Relaxed crystal structures

Hf3Ir2In3 (P-62m), relaxed in r2SCAN:
{"group": "P-62m", "cell": {"a": 7.499, "c": 3.224}, "sites": [["Hf", "3f", 0.421, 0, 0], ["Ir", "2d", "1/3", "2/3", 0.5], ["In", "3g", 0.769, 0, 0.5]]}

Zr3Ir2In3 (P-62m), relaxed in r2SCAN:
{"group": "P-62m", "cell": {"a": 7.511, "c": 3.3}, "sites": [["Zr", "3f", 0.4227, 0, 0], ["Ir", "2d", "1/3", "2/3", 0.5], ["In", "3g", 0.7686, 0, 0.5]]}

LaIr4In6 (P-6m2), relaxed in r2SCAN:
{"group": "P-6m2", "cell": {"a": 7.786, "c": 4.276}, "sites": [["La", "1a", 0, 0, 0], ["Ir", "1c", "1/3", "2/3", 0], ["Ir", "3k", 0.7909, 0.2091, 0.5], ["In", "3j", 0.5329, 0.4671, 0], ["In", "3k", 0.1938, 0.8062, 0.5]]}

BaIrIn2 (Cmcm), relaxed in r2SCAN:
{"group": "Cmcm", "cell": {"a": 4.474, "b": 11.677, "c": 8.058}, "sites": [["Ba", "4c", 0, 0.0513, 0.25], ["Ir", "4c", 0, 0.7816, 0.25], ["In", "8f", 0, 0.3327, 0.0559]]}

Ni4Ir2In2C (P4/mmm), relaxed in r2SCAN:
{"group": "P4/mmm", "cell": {"a": 3.959, "c": 7.376}, "sites": [["Ni", "2e", 0, 0.5, 0.5], ["Ni", "2f", 0, 0.5, 0], ["Ir", "2g", 0, 0, 0.2639], ["In", "2h", 0.5, 0.5, 0.2606], ["C", "1a", 0, 0, 0]]}

SrIrIn2 (Cmcm), relaxed in r2SCAN:
{"group": "Cmcm", "cell": {"a": 4.376, "b": 11.061, "c": 8.014}, "sites": [["Sr", "4c", 0, 0.0597, 0.25], ["Ir", "4c", 0, 0.7813, 0.25], ["In", "8f", 0, 0.3431, 0.0537]]}
